Relaxed structures: amorphous Sn58Zn34Zr8 oxide

A learned potential made each cell by melting and quenching, and DFT then relaxed it at 0 K.

A cell of the glass, with its volume free (O63Sn22Zn13Zr3), relaxed in r2SCAN+rVV10:
101
Lattice="10.7364 0 0 0 10.7364 0 0 0 10.7364" pbc="T T T"
O 4.953 5.183 0.102
Zn 1.85 9.998 0.387
O 2.338 3.409 0.576
O 3.78 8.341 0.65
O 8.337 9.683 0.702
O 6.424 7.621 0.779
Sn 1.112 4.985 0.893
Zn 10.306 8.275 0.942
O 7.366 1.675 1.061
Zn 8.088 6.58 1.063
Zn 6.301 4.085 1.257
Sn 9.305 0.687 1.391
Zn 3.357 1.929 1.42
O 8.234 4.68 1.406
Sn 4.685 6.669 1.485
O 0.118 10.048 1.623
O 0.498 6.708 1.746
O 2.835 0.116 1.774
O 2.935 5.596 2.07
O 5.061 2.771 2.226
O 10.086 2.206 2.528
O 8.776 7.745 2.536
Zr 7.031 8.913 2.478
O 5.614 10.486 2.506
O 5.595 5.34 2.719
Sn 3.826 9.503 2.829
O 0.557 4.433 2.886
Sn 6.497 1.478 3.027
O 5.114 8.002 3
O 8.137 0.076 3.065
Sn 9.155 4.019 3.148
O 2.143 8.395 3.22
Sn 4.042 4.252 3.434
Zn 0.814 9.803 3.441
O 2.835 2.54 3.472
Sn 1.569 6.503 3.474
O 7.466 3.086 3.644
Sn 0.869 2.627 4.092
O 8.315 5.526 4.255
O 7.31 8.447 4.543
O 0.614 0.677 4.595
O 3.058 5.736 4.561
Sn 9.126 7.338 4.576
O 3.511 10.242 4.645
O 10.243 8.984 4.675
Zn 9.204 10.557 4.708
O 5.634 1.452 4.889
Zn 3.681 1.488 4.98
O 9.961 3.451 5.008
Zn 6.866 4.391 5.042
O 0.211 6.304 4.979
O 4.913 4.153 5.242
O 1.771 3.517 5.662
O 8.41 0.851 5.999
O 4.576 7.771 5.984
Zr 4.121 5.752 6.364
Sn 6.569 8.047 6.414
Zn 1.059 10.72 6.38
Sn 0.61 4.894 6.515
Sn 3.747 9.546 6.548
Zn 9.4 2.376 6.626
O 6.266 5.963 6.645
O 8.504 7.444 6.57
O 5.847 9.967 6.628
O 2.96 0.8 6.696
Sn 6.596 1.173 6.659
O 7.333 3.21 6.74
O 1.865 8.91 7.014
O 2.311 5.808 7.198
O 0.076 1.035 7.668
O 10.342 3.671 7.78
O 0.111 6.505 7.873
O 5.283 1.806 8.042
Sn 6.587 4.482 8.079
O 4.606 4.56 8.122
Sn 9.11 7.162 8.487
O 9.356 9.183 8.501
O 7.604 0.86 8.647
Sn 3.401 1.258 8.625
O 2.365 3.044 8.598
O 3.926 7.323 8.602
Sn 1.88 7.356 8.555
O 6.725 8.257 8.633
O 3.9 9.996 8.609
O 8.12 5.471 8.801
Zn 0.179 10.258 8.982
Zr 0.454 2.389 9.249
Sn 7.804 9.813 9.524
Sn 4.918 8.643 9.726
O 1.793 0.747 9.756
Sn 3.492 4.267 9.795
O 6.924 3.499 9.857
O 1.082 8.689 9.883
Sn 6.27 1.605 10.016
O 2.081 5.767 9.989
Zn 8.744 4.305 10.24
O 9.924 1.07 10.267
O 4.339 2.116 10.343
O 5.957 10.299 10.328
O 10.543 3.906 10.547
O 9.359 7.1 10.458

A cell of the glass, with its volume free (O63Sn22Zn13Zr3), relaxed in r2SCAN+rVV10:
101
Lattice="10.6819 0 0 0 10.6819 0 0 0 10.6819" pbc="T T T"
O 4.943 9.556 0.288
O 9.574 1.782 0.415
O 1.56 6.334 0.51
Sn 1.121 8.276 0.519
O 0.094 9.977 0.534
O 10.151 4.763 0.745
Sn 3.091 5.044 0.691
O 2.486 0.693 0.917
O 8.555 7.542 0.937
Zn 6.075 3.044 0.958
O 6.932 1.217 1.088
O 6.411 5.038 1.182
O 2.028 3.328 1.469
Sn 3.865 10.313 1.819
Zn 0.847 0.375 2.004
Sn 9.72 6.222 1.992
O 2.449 8.891 2.118
Sn 8.58 1.413 2.198
Zn 0.171 3.461 2.263
O 4.941 2.262 2.382
O 8.506 3.465 2.384
O 0.213 7.79 2.407
Zn 7.411 8.151 2.386
O 3.678 5.065 2.631
Zn 5.534 5.798 2.718
O 8.544 10.035 2.663
O 5.605 7.718 2.89
O 10.495 1.655 3.009
O 5.38 10.375 3.083
Sn 3.34 3.148 3.233
O 8.221 6.367 3.279
O 2.883 1.032 3.476
O 10.506 5.048 3.525
Sn 1.501 8.251 3.967
O 0.661 10.154 4.044
Sn 5.736 1.447 4.082
O 7.721 1.758 4.14
Zr 8.225 4.514 4.073
O 6.228 4.571 4.147
O 1.677 3.237 4.387
Sn 9.228 9.53 4.438
Zr 5.461 8.847 4.556
O 7.494 8.523 4.741
O 3.368 8.616 4.726
Sn 1.518 1.193 4.922
O 4.527 2.78 4.94
O 1.906 6.498 4.932
O 10.358 8.106 5.198
Sn 0.753 4.859 5.386
O 9.562 3.736 5.543
O 5.521 0.128 5.64
O 3.926 5.272 6.048
O 8.649 10.61 5.97
Sn 8.872 1.894 6.111
Zr 5.71 4.244 6.144
O 5.385 7.592 6.147
O 7.557 5.347 6.202
O 0.169 1.556 6.3
Zn 7.32 7.236 6.285
Sn 3.378 7.274 6.338
O 2.658 0.576 6.517
O 7.063 2.664 6.562
O 10.49 6.005 6.867
O 1.77 8.495 6.9
O 1.719 4.016 6.958
Sn 4.587 0.812 7.325
Sn 10.573 7.955 7.299
O 4.546 2.847 7.516
Zn 8.898 5.009 7.576
O 8.514 8.217 7.556
Zn 7.814 10.185 7.697
O 4.097 9.336 7.845
Zn 0.558 2.772 7.88
Sn 3.409 4.582 7.953
O 8.852 1.4 8.195
O 5.439 5.073 8.168
O 0.111 9.876 8.23
Sn 2.136 10.131 8.2
O 3.221 6.655 8.253
O 6.253 0.467 8.455
Zn 7.01 2.299 8.509
O 10.013 3.964 8.765
O 3.48 0.849 9.058
O 1.027 1.466 9.264
O 8.17 5.847 9.275
O 10.495 7.44 9.45
O 6.315 7.628 9.456
Sn 4.337 8.124 9.515
O 2.171 4.214 9.566
Sn 8.389 7.801 9.639
Sn 9.958 0.422 9.681
Zn 0.361 5.405 9.69
O 2.444 8.888 9.849
O 8.272 9.843 9.755
O 7.076 3.489 9.918
Sn 6.27 5.472 9.932
Sn 2.656 2.213 10.324
Zn 8.95 3.567 10.408
Zn 6.497 10.612 10.427
O 4.394 6.38 10.625
O 4.27 3.425 10.676

A cell of the glass, with its volume free (O63Sn22Zn13Zr3), relaxed in r2SCAN+rVV10:
101
Lattice="10.8068 0 0 0 10.8068 0 0 0 10.8068" pbc="T T T"
O 5.106 5.103 0.234
O 5.784 8.191 0.229
Sn 3.612 8.322 0.162
O 1.603 8.043 0.262
Sn 4.684 0.895 0.576
O 8.577 9.339 0.618
O 7.998 5.094 0.74
O 0.212 1.816 0.778
O 1.904 5 0.827
Sn 7.986 0.559 0.99
Zn 0.466 3.725 1.039
Sn 6.454 3.828 1.01
O 4.043 9.923 1.338
Zn 8.787 6.732 1.431
O 0.328 9.75 1.736
O 7.623 2.421 1.791
O 4.148 7.275 1.846
Zr 3.595 5.359 1.86
Zr 5.918 8.528 2.274
O 6.567 10.537 2.304
O 4.743 1.805 2.434
Sn 0.286 0.802 2.479
O 5.317 4.425 2.625
O 10.318 6.633 2.709
O 7.567 7.545 2.723
O 9.083 0.616 2.763
O 2.222 1.074 2.836
O 10.549 3.59 2.877
Zn 0.522 8.379 3.12
Zn 3.324 10.27 3.132
O 2.472 4.026 3.204
O 2.216 6.548 3.287
Sn 0.757 5.18 3.529
Zn 8.695 3.313 3.572
Sn 6.145 1.048 3.789
O 7.867 5.134 3.834
O 4.733 8.964 3.777
Sn 3.219 2.355 4.05
O 9.65 8.723 4.169
O 2.031 9.158 4.174
Sn 8.81 6.867 4.261
O 6.898 2.74 4.441
O 0.1 0.49 4.494
Sn 5.965 4.598 4.57
O 5.016 6.424 4.587
Sn 3.374 7.658 4.598
O 4.347 0.689 4.705
Sn 9.092 10.511 4.801
O 10.432 5.765 5.098
O 7.151 10.683 5.065
O 4.275 3.588 5.239
O 9.358 2.949 5.476
Zn 1.646 10.612 5.49
O 1.964 1.862 5.629
O 7.717 7.519 5.828
Zn 5.854 7.489 6.071
O 2.355 6.866 6.152
O 4.26 8.735 6.278
O 6.749 4.839 6.393
Zn 4.654 10.607 6.438
Sn 0.249 2.544 6.503
O 1.293 4.299 6.653
O 10.359 7.998 6.7
O 9.557 0.109 6.76
Zn 3.219 3.97 6.837
Sn 0.506 6.192 6.871
Sn 7.916 3.397 7.004
O 1.898 9.857 7.249
O 6.825 1.82 7.473
O 5.023 6.793 7.644
Sn 8.584 7.674 7.615
Zn 10.783 9.686 7.704
O 4.121 0.954 7.817
O 9.458 5.74 7.812
Zn 7.954 0.355 7.896
Zr 3.202 7.787 7.905
O 7.154 9.329 7.942
O 9.594 2.763 7.964
O 1.161 1.862 8.263
O 4.351 4.007 8.328
O 1.42 6.795 8.52
Zn 5.292 2.314 8.597
Sn 2.487 0.326 8.806
O 7.228 4.299 8.975
O 9.434 8.88 9.043
Sn 5.419 5.509 9.087
O 7.459 6.949 9.24
O 3.515 9.375 9.251
Sn 10.464 1.891 9.641
O 0.563 10.552 9.604
Sn 8.875 5.273 9.725
O 3.704 6.753 9.709
O 8.742 0.968 9.946
Sn 7.211 8.971 9.913
O 10.348 3.94 10.149
Zn 1.237 6.223 10.333
O 3.001 1.252 10.475
O 6.391 10.799 10.511
O 5.632 2.467 10.578
O 10.022 6.802 10.688
Sn 10.613 8.966 10.729

A cell of the glass, with its volume free (O63Sn22Zn13Zr3), relaxed in r2SCAN+rVV10:
101
Lattice="10.7747 0 0 0 10.7747 0 0 0 10.7747" pbc="T T T"
Sn 7.38 0.661 0.006
O 9.786 5.401 0.181
O 5.978 2.185 0.401
O 1.818 6.072 0.351
O 9.178 10.456 0.405
O 10.738 2.072 0.496
Sn 4.529 9.539 0.775
Zn 1.437 8.063 0.872
Zn 10.592 3.859 0.998
O 6.412 10.21 1.192
O 8.255 1.994 1.375
O 7.2 5.022 1.355
O 4.114 6.139 1.53
O 8.227 7.758 1.453
O 3.823 0.457 1.6
Zn 6.216 6.805 1.619
Zn 3.497 4.177 1.738
Zn 9.576 6.369 1.95
Sn 9.987 0.928 1.983
Sn 6.786 3.202 2.056
O 2.143 2.831 2.231
O 4.966 8.47 2.483
O 2.188 8.262 2.552
O 10.658 4.895 2.652
O 0.897 10.677 2.662
O 4.983 3.445 2.831
Sn 2.614 0.971 3.031
Zn 6.41 9.834 3.047
Zn 8.837 8.793 3.132
O 10.47 7.773 3.209
Sn 3.616 7.094 3.294
O 8.921 10.709 3.353
O 10.44 2.258 3.559
Zr 1.081 3.748 3.75
O 2.961 5.068 3.673
O 5.529 6.162 3.699
O 7.388 2.868 4.016
O 5.468 0.372 4.106
Zr 1.062 9.025 4.217
O 7.301 8.684 4.27
O 2.953 10.138 4.328
Sn 4.702 4.463 4.588
O 2.29 2.174 4.726
O 8.513 6.086 4.759
Zn 10.41 6.527 4.836
Zn 9.83 0.957 4.907
O 2.293 7.442 4.98
Zn 8.146 4.246 5.208
Sn 6.719 7.044 5.159
Sn 6.645 1.44 5.342
O 0.772 4.996 5.408
O 4.726 7.918 5.44
O 4.781 2.64 5.467
Sn 4.555 9.923 5.533
O 0.545 10.679 5.57
O 6.328 5.122 5.892
O 10.49 8.249 5.853
O 8.443 0.927 6.229
O 3.836 5.104 6.403
Sn 3.199 2.095 6.544
O 9.438 3.605 6.559
O 6.097 10.62 6.58
O 6.854 2.85 6.74
Sn 3.14 7.017 6.838
O 3.445 0.163 6.966
O 7.208 7.693 7.01
Sn 0.38 4.329 7.213
Zn 9.113 7.428 7.276
Sn 0.269 9.73 7.283
O 1.549 2.666 7.42
O 1.975 8.626 7.469
Sn 5.715 4.268 7.667
Zn 7.678 10.301 7.692
O 10.419 6.132 7.846
Sn 8.422 2.473 7.904
O 4.427 8.344 8.011
O 4.41 2.766 8.174
O 9.372 9.221 8.223
O 9.968 1.413 8.444
O 2.377 6.142 8.563
O 5.277 5.881 8.746
Sn 3.111 9.808 8.742
Sn 6.233 7.73 8.813
O 1.281 10.718 8.766
O 7.29 1.165 8.903
O 7.436 4.043 8.853
O 0.406 3.995 9.222
Sn 0.807 1.91 9.391
O 8.028 6.951 9.46
O 7.157 9.441 9.51
Sn 0.471 6.076 9.677
O 4.569 0.025 9.778
Sn 4.308 2.126 10.126
O 2.46 1.729 10.329
Zn 7.947 5.169 10.3
Zr 3.753 6.112 10.299
O 10.761 7.974 10.377
Sn 8.842 8.593 10.395
O 2.944 8.729 10.502
O 4.024 4.118 10.587
O 5.353 7.661 10.661

A cell of the glass, with its volume free (O63Sn22Zn13Zr3), relaxed in r2SCAN+rVV10:
101
Lattice="10.8858 0 0 0 10.8858 0 0 0 10.8858" pbc="T T T"
O 0.321 0.393 0.03
O 9.053 6.89 0.152
O 3.474 7.812 0.239
Zr 7.287 7.99 0.172
O 3.223 2.16 0.406
O 6.481 6.14 0.564
Sn 2.084 6.176 0.595
O 8.434 9.512 0.994
O 8.295 1.212 1.099
O 5.869 3.374 1.126
O 8.435 4.069 1.136
O 3.47 4.899 1.261
O 2.136 9.964 1.31
O 0.186 8.411 1.416
Sn 4.125 9.481 1.366
O 0.158 5.372 1.514
O 0.784 2.544 1.612
O 5.999 8.749 1.731
O 5.284 0.341 1.932
Zn 9.784 7.059 1.994
Sn 4.396 2.13 2.067
Sn 6.902 5.007 2.135
Zn 1.206 0.715 2.21
Sn 7.275 10.712 2.179
O 2.357 6.844 2.463
Sn 0.011 3.867 2.899
O 8.133 6.556 3.019
Zr 1.378 8.603 3.043
O 2.913 1.349 3.204
O 5.523 6.117 3.221
Zr 3.661 5.433 3.27
O 4.364 3.536 3.435
O 3.506 9.19 3.358
Zn 6.391 7.88 3.523
O 7.154 1.189 3.734
O 9.984 2.374 3.825
O 7.568 9.511 3.802
O 1.07 10.456 3.835
O 7.389 4.11 3.925
O 1.707 4.371 3.962
O 0.297 7.506 4.275
O 10.143 5.1 4.386
Sn 2.947 10.723 4.648
Zn 2.829 2.936 4.73
Sn 8.295 2.478 4.825
Sn 8.303 5.641 4.921
O 2.943 6.413 5.002
O 4.854 0.384 5.155
Sn 0.916 5.924 5.318
O 5.657 8.463 5.314
Sn 6.673 10.519 5.278
O 2.511 1.386 5.915
O 2.547 9.141 6.028
O 4.198 3.572 6.12
O 8.293 7.185 6.064
O 7.716 1.166 6.242
Sn 3.938 7.635 6.223
O 8.358 4.066 6.301
Zn 4.481 1.756 6.537
O 5.546 6.124 6.505
O 0.05 10.657 6.69
O 0.855 4.56 6.822
O 10.186 2.202 7.124
O 0.554 7.181 7.058
O 7.288 9.734 7.124
Zn 1.074 1.492 7.16
Sn 6.718 7.735 7.162
Zn 9.278 0.435 7.357
Sn 0.915 9.102 7.403
Sn 4.472 4.779 7.637
O 3.019 6.219 7.674
O 4.879 8.393 7.807
O 4.886 0.525 7.929
Sn 9.417 3.711 8.053
Sn 1.206 5.72 8.443
O 10.039 5.479 8.823
Sn 6.612 10.848 8.786
O 1.988 1.595 8.93
O 4.305 3.194 8.932
O 7.616 7.143 8.868
O 2.166 9.401 8.915
O 8.448 0.658 9.101
O 10.403 9.107 9.108
O 7.678 3.752 9.179
Zn 9.564 7.394 9.157
O 5.061 5.614 9.33
Zn 3.976 8.617 9.424
Sn 3.952 1.303 9.579
Zn 6.926 5.478 9.612
O 6.403 9.241 9.844
O 10.146 3.088 9.96
O 1.76 4.514 10.037
O 1.077 7.091 10.022
O 6.049 1.4 10.149
O 4.102 10.375 10.416
Sn 1.089 2.442 10.511
Zn 4.406 4.272 10.598
Sn 1.004 9.316 10.589
Zn 9.329 0.007 10.732
Sn 7.509 2.611 10.858
Zn 9.792 4.975 10.866

A cell of the glass, with its volume free (O63Sn22Zn13Zr3), relaxed in r2SCAN+rVV10:
101
Lattice="10.8658 0 0 0 10.8658 0 0 0 10.8658" pbc="T T T"
Zr 2.118 7.713 0.089
Sn 7.93 8.218 0.166
O 7.65 3.818 0.372
O 5.99 8.664 0.542
Sn 4.937 10.381 0.452
Sn 0.497 10.631 0.493
O 3.327 9.15 0.648
O 6.859 0.306 0.831
O 10.266 4.08 0.986
Sn 6.656 2.299 1.165
O 9.692 0.501 1.255
O 7.089 6.551 1.252
O 0.554 8.725 1.317
O 2.137 3.65 1.386
Sn 8.617 5.265 1.361
Sn 5.173 6.932 1.421
Sn 3.146 2.024 1.738
O 1.976 6.483 1.773
O 1.753 0.482 1.85
O 5.06 2.976 2.045
O 8.576 8.822 2.048
O 4.434 0.199 2.279
O 10.137 6.231 2.337
Sn 0.837 4.756 2.382
Zn 2.826 9.827 2.516
O 7.958 1.89 2.661
O 4.471 5.595 2.755
Sn 8.516 10.818 2.793
O 4.495 8.236 2.863
Sn 10.403 8.214 2.976
O 7.915 4.577 3.22
Zn 5.799 4.181 3.528
O 0.225 3.164 3.59
Sn 3.009 6.746 3.597
O 3.037 1.975 3.749
Zn 9.121 3.035 3.824
O 1.957 8.608 3.799
O 10.098 10.072 3.805
Zn 4.742 1.012 4.03
O 1.413 5.68 4.21
O 6.624 6.997 4.192
O 7.06 10.415 4.157
Sn 5.853 8.853 4.276
O 6.019 2.206 4.7
Zn 8.37 6.015 4.655
O 9.862 7.453 4.737
O 4.356 10.139 4.877
Zr 1.438 2.21 4.95
O 9.062 1.42 5.173
O 5.271 4.669 5.322
O 3.781 7.196 5.42
O 1.455 0.201 5.48
O 9.8 4.807 5.489
Sn 2.621 9.46 5.602
Zn 10.301 10.737 5.621
Sn 0.177 6.304 5.923
Zr 7.169 1.239 6.039
O 2.827 3.212 5.956
Zn 4.736 3.066 6.141
Sn 5.777 6.374 6.061
O 6.129 8.389 6.224
O 1.346 8.072 6.455
O 7.64 5.991 6.616
O 0.43 2.604 6.844
Zn 9.568 3.448 6.827
O 1.731 5.459 6.972
O 5.315 1.524 7.162
O 7.741 2.821 7.155
Sn 2.9 7.062 7.407
O 3.6 9.085 7.417
O 7.222 10.503 7.356
O 10.456 10.231 7.479
O 10.006 7.124 7.631
Sn 2.051 3.518 7.794
O 4.767 6.59 7.855
Sn 5.688 9.228 7.932
O 2.557 1.477 8.147
Zn 8.741 9.664 8.158
Zn 0.99 0.42 8.404
Zn 0.35 8.467 8.356
Sn 8.368 6.286 8.473
O 3.992 3.717 8.556
O 9.306 4.398 8.731
Sn 4.389 1.668 8.925
O 7.237 8.111 8.871
Sn 7.503 3.371 9.085
O 6.704 5.187 9.09
O 1.857 7.156 9.091
O 5.091 10.5 9.311
O 1.207 4.131 9.447
Zn 4.767 5.306 9.392
O 8.917 2.019 9.606
O 1.173 9.56 9.787
O 6.073 2.28 9.952
O 0.565 1.353 10.118
Sn 10.547 3.153 10.099
O 9.075 9.582 10.086
Zn 8.493 0.47 10.547
O 9.013 6.596 10.466
O 4.04 6.56 10.711
O 3.823 1.246 10.847
